Relaxed surfaces of Mg2CdSe3 (Cc)

Miller indices refer to the conventional cell with roughly a = 7.4 Å, b = 12.8 Å, c = 7.4 Å, beta = 109.5°. A slab's termination, or an adsorbate's site, needn't be the most stable one. Unless it was free, the lattice is the bulk crystal's, which may come from another functional.

A (010) slab (4 Cd, 8 Mg and 12 Se atoms), relaxed in r2SCAN:
24
Lattice="7.3544 0 0 2.4557 6.9385 0 0 0 25.0079" pbc="T T F"
Se 7.43 2.583 7.062
Se 4.927 6.142 7.075
Mg 0.243 0.164 7.66
Cd 5.194 3.668 7.719
Mg 8.531 3.414 9.203
Mg 6.068 6.896 9.222
Se 8.485 5.99 9.295
Se 3.582 2.527 9.439
Se 7.273 2.599 11.338
Se 4.907 5.998 11.382
Mg 4.831 3.42 11.515
Cd 9.747 6.877 11.488
Cd 8.52 3.408 13.52
Mg 6.059 6.889 13.493
Se 3.679 2.529 13.626
Se 8.501 6.068 13.67
Se 4.81 5.996 15.569
Se 7.257 2.521 15.713
Mg 4.84 3.426 15.786
Mg 9.759 6.883 15.805
Cd 3.966 0.198 17.289
Mg 1.47 3.633 17.348
Se 3.699 2.673 17.933
Se 8.658 6.052 17.946

A (33-1) slab (10 Cd, 20 Mg and 30 Se atoms), relaxed in r2SCAN with the first 12 atoms held:
60
Lattice="7.3559 0 0 0.0063 20.8156 0 0 0 22.9835" pbc="T T F"
Se 4.558 7.827 11.436
Se 7.016 11.222 11.449
Se 7.022 0.89 11.547
Mg 7.058 3.463 11.491
Se 2.115 4.359 11.544
Mg 2.147 6.932 11.486
Mg 4.58 10.401 11.493
Cd 7.033 13.879 11.488
Se 2.208 14.691 11.504
Cd 2.166 17.348 11.509
Se 4.674 18.235 11.502
Mg 4.615 20.809 11.511
Se 2.194 4.229 7.039
Se 7.079 0.845 7.052
Se 4.757 7.691 7.109
Se 7.206 11.255 7.139
Se 2.209 14.702 7.177
Se 4.658 18.167 7.172
Mg 7.328 3.253 7.658
Cd 2.466 6.699 7.72
Cd 4.956 10.176 7.746
Mg 7.355 13.683 7.705
Mg 2.456 17.125 7.692
Mg 4.91 20.595 7.665
Cd 0.863 0.039 9.283
Cd 3.334 3.497 9.3
Mg 5.814 6.944 9.318
Mg 0.916 10.422 9.3
Mg 3.348 13.886 9.298
Se 5.764 14.784 9.331
Mg 5.789 17.363 9.307
Se 0.87 18.191 9.344
Se 3.404 0.837 9.398
Se 5.866 4.364 9.39
Se 0.875 7.842 9.441
Se 3.327 11.311 9.441
Se 3.308 0.899 13.542
Se 5.773 4.321 13.546
Se 0.956 7.776 13.611
Se 3.421 11.295 13.611
Mg 0.893 0.009 13.684
Mg 3.349 3.478 13.682
Cd 5.768 6.981 13.701
Cd 0.891 10.437 13.715
Mg 3.361 13.871 13.691
Se 5.779 14.771 13.654
Mg 5.801 17.349 13.683
Se 0.867 18.245 13.654
Cd 0.051 3.237 15.264
Mg 2.473 6.723 15.331
Mg 4.911 10.203 15.336
Mg 7.346 13.66 15.299
Mg 2.424 17.104 15.282
Cd 4.917 20.565 15.254
Se 2.202 14.679 15.806
Se 4.653 18.076 15.843
Se 7.189 0.752 15.894
Se 2.314 4.29 15.868
Se 4.648 7.795 15.936
Se 7.095 11.257 15.931

A (101) slab (10 Cd, 20 Mg and 30 Se atoms), relaxed in r2SCAN with the first 12 atoms held:
60
Lattice="12.0159 0 0 0 12.7417 0 0 0 22.9823" pbc="T T F"
Se 10.504 7.487 11.437
Se 4.496 11.625 11.437
Cd 3.005 1.083 11.497
Mg 9.019 1.057 11.483
Se 10.554 3.12 11.493
Se 4.546 3.251 11.493
Mg 3.011 5.314 11.483
Cd 9.013 5.288 11.497
Se 4.475 7.43 11.545
Mg 2.997 9.538 11.493
Mg 9.005 9.575 11.493
Se 10.483 11.683 11.545
Se 4.59 7.487 7.021
Se 10.598 11.625 7.021
Se 4.646 3.122 7.139
Se 10.654 3.249 7.139
Se 10.595 7.436 7.165
Se 4.587 11.677 7.165
Mg 3.372 1.046 7.689
Cd 9.419 1.07 7.703
Cd 3.411 5.301 7.703
Mg 9.38 5.325 7.689
Mg 9.371 9.542 7.676
Mg 3.363 9.57 7.676
Se 1.456 1.102 9.329
Mg 5.984 3.164 9.31
Mg 11.992 3.207 9.31
Se 7.464 5.269 9.329
Mg 11.994 7.429 9.293
Cd 5.941 7.46 9.284
Mg 5.986 11.684 9.293
Cd 11.949 11.652 9.284
Se 7.461 1.054 9.436
Se 1.453 5.317 9.436
Se 1.511 9.498 9.391
Se 7.519 9.615 9.391
Se 7.481 1.096 13.545
Se 1.473 5.275 13.545
Se 7.522 9.512 13.593
Se 1.514 9.601 13.593
Se 1.444 1.059 13.656
Mg 5.988 3.184 13.676
Mg 11.996 3.186 13.676
Se 7.452 5.311 13.656
Mg 5.989 7.441 13.677
Cd 11.954 7.445 13.71
Cd 5.946 11.668 13.71
Mg 11.997 11.671 13.677
Mg 3.361 1.048 15.305
Cd 9.448 1.066 15.261
Cd 3.44 5.305 15.261
Mg 9.368 5.322 15.305
Mg 9.374 9.544 15.309
Mg 3.366 9.568 15.309
Se 4.651 3.116 15.846
Se 10.659 3.255 15.846
Se 10.55 7.432 15.93
Se 4.647 7.495 15.851
Se 10.655 11.618 15.851
Se 4.542 11.68 15.93

A (13-3) slab (10 Cd, 20 Mg and 30 Se atoms), relaxed in r2SCAN with the first 12 atoms held:
60
Lattice="12.7391 0 0 -4.2405 12.0124 0 0 0 23.0014" pbc="T T F"
Se 6.887 2.209 11.439
Cd 0.509 0.741 11.487
Mg 4.774 0.743 11.498
Mg 9.018 0.766 11.515
Se 11.091 2.294 11.497
Mg 0.51 6.746 11.496
Mg 4.782 6.756 11.503
Cd 9.026 6.777 11.508
Se 2.641 8.183 11.508
Se -1.538 8.308 11.504
Se 6.844 8.297 11.495
Se 2.693 2.254 11.562
Se 2.642 2.291 7.076
Se 6.828 2.398 7.131
Se 11.214 2.398 7.146
Se 2.648 8.286 7.052
Se 6.84 8.404 7.139
Se -1.54 8.401 7.15
Mg 0.534 1.096 7.686
Mg 4.76 1.115 7.681
Cd 9.019 1.2 7.734
Mg 0.534 7.116 7.676
Mg 4.768 7.124 7.681
Cd 9.016 7.177 7.734
Cd 2.653 3.704 9.292
Mg 6.874 3.729 9.31
Mg 11.16 3.734 9.317
Mg -1.579 9.742 9.32
Cd 2.645 9.696 9.274
Mg 6.887 9.738 9.313
Se -3.718 11.191 9.33
Se 9.015 5.16 9.393
Se 0.488 5.266 9.393
Se 4.815 5.274 9.4
Se 0.491 11.274 9.395
Se 4.807 11.242 9.451
Se 0.517 5.187 13.547
Se 4.736 5.264 13.6
Se -3.73 11.16 13.613
Se 0.494 11.267 13.603
Se 4.813 11.287 13.612
Cd 6.88 3.671 13.708
Mg 11.134 3.729 13.684
Mg 2.653 3.751 13.698
Se 9.046 5.231 13.673
Mg -1.585 9.744 13.685
Cd 2.661 9.707 13.729
Mg 6.869 9.731 13.681
Mg 4.761 1.111 15.315
Mg 9.012 1.121 15.333
Cd 0.526 1.17 15.265
Cd 0.518 7.143 15.279
Mg 4.776 7.112 15.319
Mg 9.003 7.157 15.303
Se 6.876 8.347 15.817
Se 6.881 2.273 15.938
Se 2.698 2.404 15.864
Se 11.089 2.4 15.859
Se -1.643 8.405 15.855
Se 2.691 8.335 15.979
